Relaxed structures from a DFT study of Rh(cyclo[C(CHCH3)CHCHCHCH]) adsorbed on Rh(111) precovered with 4.0 N per nm²

They can include metastable forms and reference structures, such as a clean host or a free molecule. Learned potentials proposed many of the starting structures, and made any amorphous part.

A slab (C7H8N4Rh65), relaxed in rev-vdW-DF2 with the first 32 atoms held:
84
Lattice="10.7803 0 0 -5.3901 9.336 0 0 0 25" pbc="T T F"
Rh 0 1.556 6
Rh 2.695 1.556 6
Rh 5.39 1.556 6
Rh 8.085 1.556 6
Rh -1.347 3.89 6
Rh 1.347 3.89 6
Rh 4.043 3.89 6
Rh 6.738 3.89 6
Rh -2.695 6.224 6
Rh 0 6.224 6
Rh 2.695 6.224 6
Rh 5.39 6.224 6
Rh -4.043 8.558 6
Rh -1.348 8.558 6
Rh 1.348 8.558 6
Rh 4.043 8.558 6
Rh 1.347 0.778 8.2
Rh 4.043 0.778 8.2
Rh 6.738 0.778 8.2
Rh 9.433 0.778 8.2
Rh 0 3.112 8.2
Rh 2.695 3.112 8.2
Rh 5.39 3.112 8.2
Rh 8.085 3.112 8.2
Rh -1.347 5.446 8.2
Rh 1.347 5.446 8.2
Rh 4.043 5.446 8.2
Rh 6.738 5.446 8.2
Rh -2.695 7.78 8.2
Rh 0 7.78 8.2
Rh 2.695 7.78 8.2
Rh 5.39 7.78 8.2
Rh -1.345 2.338 10.344
Rh -2.692 4.67 10.326
Rh 1.346 7.009 10.34
Rh -2.695 9.326 10.327
Rh 2.69 9.325 10.345
Rh 0.009 0.012 10.373
Rh 1.364 2.336 10.357
Rh 4.045 2.322 10.365
Rh 6.741 2.334 10.369
Rh 0.006 4.673 10.4
Rh 2.664 4.661 10.386
Rh 5.381 4.684 10.373
Rh -4.036 6.997 10.385
Rh -1.342 6.997 10.384
Rh 4.027 7.012 10.377
Rh 0.006 9.326 10.411
Rh -0.004 1.598 12.477
Rh 5.385 1.599 12.527
Rh 4.027 3.882 12.547
Rh 5.332 6.247 12.547
Rh 2.69 1.601 12.603
Rh 8.061 1.59 12.559
Rh -1.332 3.876 12.618
Rh 6.655 3.873 12.618
Rh -2.708 6.225 12.612
Rh -0.016 6.205 12.597
Rh 2.718 6.16 12.608
Rh -4.074 8.52 12.634
Rh -1.353 8.553 12.605
Rh 4.096 8.555 12.641
Rh 1.312 3.789 12.779
Rh 1.33 8.55 12.781
N 2.688 0.025 13.663
N 8.04 4.654 13.658
N 1.349 6.833 13.723
N 8.193 0.102 13.787
Rh 9.585 1.105 14.705
C 1.176 3.659 14.935
H 3.209 4.419 15.13
H 0.73 4.655 15.086
H 3.09 2.651 15.32
C 0.281 2.646 15.541
C 2.582 3.606 15.527
H 1.54 0.785 15.717
H -1.646 3.779 15.817
C 0.614 1.303 15.957
C -1.07 2.875 16.008
H 2.535 3.73 16.627
C 10.32 0.77 16.746
C 9.277 1.75 16.782
H 4.917 9.13 17.223
H 8.317 1.655 17.283

A slab (C7H8N4Rh65), relaxed in rev-vdW-DF2 with the first 32 atoms held:
84
Lattice="10.7803 0 0 -5.3901 9.336 0 0 0 25" pbc="T T F"
Rh 0 1.556 6
Rh 2.695 1.556 6
Rh 5.39 1.556 6
Rh 8.085 1.556 6
Rh -1.347 3.89 6
Rh 1.347 3.89 6
Rh 4.043 3.89 6
Rh 6.738 3.89 6
Rh -2.695 6.224 6
Rh 0 6.224 6
Rh 2.695 6.224 6
Rh 5.39 6.224 6
Rh -4.043 8.558 6
Rh -1.348 8.558 6
Rh 1.348 8.558 6
Rh 4.043 8.558 6
Rh 1.347 0.778 8.2
Rh 4.043 0.778 8.2
Rh 6.738 0.778 8.2
Rh 9.433 0.778 8.2
Rh 0 3.112 8.2
Rh 2.695 3.112 8.2
Rh 5.39 3.112 8.2
Rh 8.085 3.112 8.2
Rh -1.347 5.446 8.2
Rh 1.347 5.446 8.2
Rh 4.043 5.446 8.2
Rh 6.738 5.446 8.2
Rh -2.695 7.78 8.2
Rh 0 7.78 8.2
Rh 2.695 7.78 8.2
Rh 5.39 7.78 8.2
Rh -2.695 4.672 10.323
Rh -2.697 9.332 10.341
Rh 2.691 9.329 10.325
Rh 0.009 0.012 10.379
Rh 5.389 -0.001 10.396
Rh -1.347 2.339 10.351
Rh 1.361 2.344 10.372
Rh 4.043 2.327 10.364
Rh 6.739 2.336 10.363
Rh 0.002 4.673 10.393
Rh 2.675 4.662 10.378
Rh 5.388 4.681 10.361
Rh -4.032 6.997 10.379
Rh -1.347 6.992 10.387
Rh 1.35 7.006 10.371
Rh 4.04 7.009 10.362
Rh -0.009 1.594 12.494
Rh 5.375 1.614 12.525
Rh 8.044 1.565 12.548
Rh 0.061 6.237 12.544
Rh 2.684 1.63 12.608
Rh -1.316 3.874 12.609
Rh 4.041 3.881 12.65
Rh 6.708 3.853 12.603
Rh -2.709 6.229 12.609
Rh 2.659 6.178 12.64
Rh 5.348 6.256 12.645
Rh -4.08 8.525 12.628
Rh -1.307 8.522 12.62
Rh 4.065 8.57 12.615
Rh 1.32 8.518 12.655
Rh 1.259 3.816 12.86
N 2.712 0.027 13.623
N 8.073 4.652 13.65
N 8.086 0.021 13.756
N 4.023 5.459 13.758
Rh 9.484 1.018 14.694
C 1.015 3.624 15.005
H 0.53 4.603 15.159
H 2.962 2.692 15.414
H 2.97 4.464 15.486
C 0.124 2.571 15.554
H 1.441 0.746 15.704
C 2.372 3.575 15.707
C 0.498 1.231 15.949
H -1.83 3.65 15.855
C -1.229 2.759 16.03
C 10.22 0.656 16.728
C 9.15 1.607 16.78
H 2.217 3.523 16.802
H 4.84 9.004 17.183
H 8.192 1.475 17.276

A slab (C7H8N4Rh65), relaxed in rev-vdW-DF2 with the first 32 atoms held:
84
Lattice="10.7803 0 0 -5.3901 9.336 0 0 0 25" pbc="T T F"
Rh 0 1.556 6
Rh 2.695 1.556 6
Rh 5.39 1.556 6
Rh 8.085 1.556 6
Rh -1.347 3.89 6
Rh 1.347 3.89 6
Rh 4.043 3.89 6
Rh 6.738 3.89 6
Rh -2.695 6.224 6
Rh 0 6.224 6
Rh 2.695 6.224 6
Rh 5.39 6.224 6
Rh -4.043 8.558 6
Rh -1.348 8.558 6
Rh 1.348 8.558 6
Rh 4.043 8.558 6
Rh 1.347 0.778 8.2
Rh 4.043 0.778 8.2
Rh 6.738 0.778 8.2
Rh 9.433 0.778 8.2
Rh 0 3.112 8.2
Rh 2.695 3.112 8.2
Rh 5.39 3.112 8.2
Rh 8.085 3.112 8.2
Rh -1.347 5.446 8.2
Rh 1.347 5.446 8.2
Rh 4.043 5.446 8.2
Rh 6.738 5.446 8.2
Rh -2.695 7.78 8.2
Rh 0 7.78 8.2
Rh 2.695 7.78 8.2
Rh 5.39 7.78 8.2
Rh -1.343 2.325 10.329
Rh 5.382 4.679 10.333
Rh -1.35 7.006 10.337
Rh -2.698 9.328 10.346
Rh 2.691 9.329 10.331
Rh 0.008 0.003 10.374
Rh 1.363 2.341 10.363
Rh 4.051 2.327 10.374
Rh 6.719 2.338 10.366
Rh -2.69 4.673 10.374
Rh -0.005 4.665 10.389
Rh 2.681 4.672 10.384
Rh -4.025 7.001 10.394
Rh 1.345 7.008 10.381
Rh 4.04 6.999 10.403
Rh -0.008 9.317 10.406
Rh -0.008 1.603 12.479
Rh 5.378 1.552 12.514
Rh 8.053 1.606 12.549
Rh -1.358 3.834 12.532
Rh 2.651 6.199 12.537
Rh 2.679 1.623 12.6
Rh 3.987 3.883 12.617
Rh 6.766 3.88 12.607
Rh -2.674 6.183 12.614
Rh 0.07 6.178 12.608
Rh 5.394 6.265 12.626
Rh -4.082 8.568 12.632
Rh 1.365 8.563 12.636
Rh 4.084 8.547 12.663
Rh -1.323 8.557 12.73
Rh 1.317 3.851 12.788
N 2.612 0.097 13.698
N 5.384 4.656 13.651
N -1.301 6.85 13.706
N 8.112 0.064 13.778
Rh 9.488 1.123 14.69
C 1.072 3.738 14.94
H 0.598 4.725 15.069
H 3.053 4.567 15.304
H 3.004 2.794 15.387
C 0.16 2.719 15.509
C 2.441 3.711 15.617
H -1.777 3.853 15.704
H 1.426 0.873 15.778
C -1.207 2.95 15.923
C 0.489 1.391 15.975
C 9.125 1.848 16.723
H 2.316 3.763 16.716
C 10.18 0.879 16.756
H 8.153 1.765 17.203
H 4.773 9.259 17.273

A slab (C7H8N4Rh65), relaxed in rev-vdW-DF2 with the first 32 atoms held:
84
Lattice="10.7803 0 0 -5.3901 9.336 0 0 0 25" pbc="T T F"
Rh 0 1.556 6
Rh 2.695 1.556 6
Rh 5.39 1.556 6
Rh 8.085 1.556 6
Rh -1.347 3.89 6
Rh 1.347 3.89 6
Rh 4.043 3.89 6
Rh 6.738 3.89 6
Rh -2.695 6.224 6
Rh 0 6.224 6
Rh 2.695 6.224 6
Rh 5.39 6.224 6
Rh -4.043 8.558 6
Rh -1.348 8.558 6
Rh 1.348 8.558 6
Rh 4.043 8.558 6
Rh 1.347 0.778 8.2
Rh 4.043 0.778 8.2
Rh 6.738 0.778 8.2
Rh 9.433 0.778 8.2
Rh 0 3.112 8.2
Rh 2.695 3.112 8.2
Rh 5.39 3.112 8.2
Rh 8.085 3.112 8.2
Rh -1.347 5.446 8.2
Rh 1.347 5.446 8.2
Rh 4.043 5.446 8.2
Rh 6.738 5.446 8.2
Rh -2.695 7.78 8.2
Rh 0 7.78 8.2
Rh 2.695 7.78 8.2
Rh 5.39 7.78 8.2
Rh 1.339 2.335 10.324
Rh 6.732 2.332 10.329
Rh 1.345 7.002 10.33
Rh 6.731 7.004 10.33
Rh 0.003 0.001 10.372
Rh 5.4 0.001 10.373
Rh -1.353 2.347 10.39
Rh 4.043 2.353 10.377
Rh 0.01 4.673 10.376
Rh 2.699 4.671 10.374
Rh 5.404 4.669 10.382
Rh 8.079 4.666 10.373
Rh -1.351 7.017 10.39
Rh 4.038 7.014 10.393
Rh -2.697 9.326 10.38
Rh 2.69 9.333 10.368
Rh -1.35 3.94 12.536
Rh 4.036 8.607 12.529
Rh -0.05 1.52 12.637
Rh 2.717 1.518 12.555
Rh 5.353 1.528 12.619
Rh 8.117 1.523 12.622
Rh 1.333 3.92 12.597
Rh 4.028 3.936 12.566
Rh 6.737 3.897 12.608
Rh -2.67 6.194 12.624
Rh -0.047 6.204 12.63
Rh 2.718 6.204 12.643
Rh 5.346 6.189 12.635
Rh -4.056 8.563 12.614
Rh -1.353 8.607 12.564
Rh 1.347 8.564 12.606
N 1.34 2.334 13.697
N 6.746 2.321 13.662
N 1.331 7.007 13.679
N 6.731 6.994 13.673
H -1.395 8.795 14.698
Rh 2.816 2.967 14.787
H 5.524 2.26 15.626
C -1.082 8.855 15.816
H -0.042 9.206 15.781
H 4.835 4.836 15.865
C 4.584 2.62 16.039
C 4.223 3.988 16.165
H -1.126 7.812 16.157
C 3.383 0.405 16.514
C 3.511 1.79 16.588
C 2.902 4.055 16.731
H 2.338 4.965 16.92
H -2.953 9.316 16.864
C 2.455 2.728 16.96
H 1.478 2.442 17.345

A slab (N4Rh64), relaxed in rev-vdW-DF2 with the first 32 atoms held:
68
Lattice="10.7803 0 0 -5.3901 9.336 0 0 0 25" pbc="T T F"
Rh 0 1.556 6
Rh 2.695 1.556 6
Rh 5.39 1.556 6
Rh 8.085 1.556 6
Rh -1.347 3.89 6
Rh 1.347 3.89 6
Rh 4.043 3.89 6
Rh 6.738 3.89 6
Rh -2.695 6.224 6
Rh 0 6.224 6
Rh 2.695 6.224 6
Rh 5.39 6.224 6
Rh -4.043 8.558 6
Rh -1.348 8.558 6
Rh 1.348 8.558 6
Rh 4.043 8.558 6
Rh 1.347 0.778 8.2
Rh 4.043 0.778 8.2
Rh 6.738 0.778 8.2
Rh 9.433 0.778 8.2
Rh 0 3.112 8.2
Rh 2.695 3.112 8.2
Rh 5.39 3.112 8.2
Rh 8.085 3.112 8.2
Rh -1.347 5.446 8.2
Rh 1.347 5.446 8.2
Rh 4.043 5.446 8.2
Rh 6.738 5.446 8.2
Rh -2.695 7.78 8.2
Rh 0 7.78 8.2
Rh 2.695 7.78 8.2
Rh 5.39 7.78 8.2
Rh 8.077 4.673 10.325
Rh -2.697 9.332 10.338
Rh 2.692 9.333 10.327
Rh 0 0.005 10.385
Rh 5.387 0.007 10.389
Rh 1.351 2.329 10.357
Rh 4.048 2.331 10.368
Rh 6.744 2.331 10.368
Rh 9.423 2.331 10.368
Rh -0.013 4.68 10.365
Rh 2.693 4.67 10.355
Rh 5.393 4.679 10.366
Rh -4.035 6.995 10.384
Rh -1.356 7.002 10.383
Rh 1.353 7.011 10.367
Rh 4.038 7.009 10.36
Rh 0.009 1.6 12.521
Rh 5.375 1.616 12.528
Rh 1.298 3.873 12.53
Rh 0.054 6.243 12.539
Rh 2.688 1.631 12.607
Rh 8.075 1.568 12.6
Rh 6.721 3.847 12.61
Rh -1.295 3.862 12.608
Rh -2.705 6.226 12.607
Rh -4.093 8.526 12.624
Rh -1.32 8.532 12.614
Rh 1.311 8.516 12.622
Rh 4.063 8.569 12.607
Rh 4.052 3.871 12.671
Rh 2.667 6.179 12.657
Rh 5.346 6.255 12.659
N 2.692 0.03 13.616
N 8.096 4.64 13.637
N 8.075 0.004 13.651
N 4.013 5.437 13.767
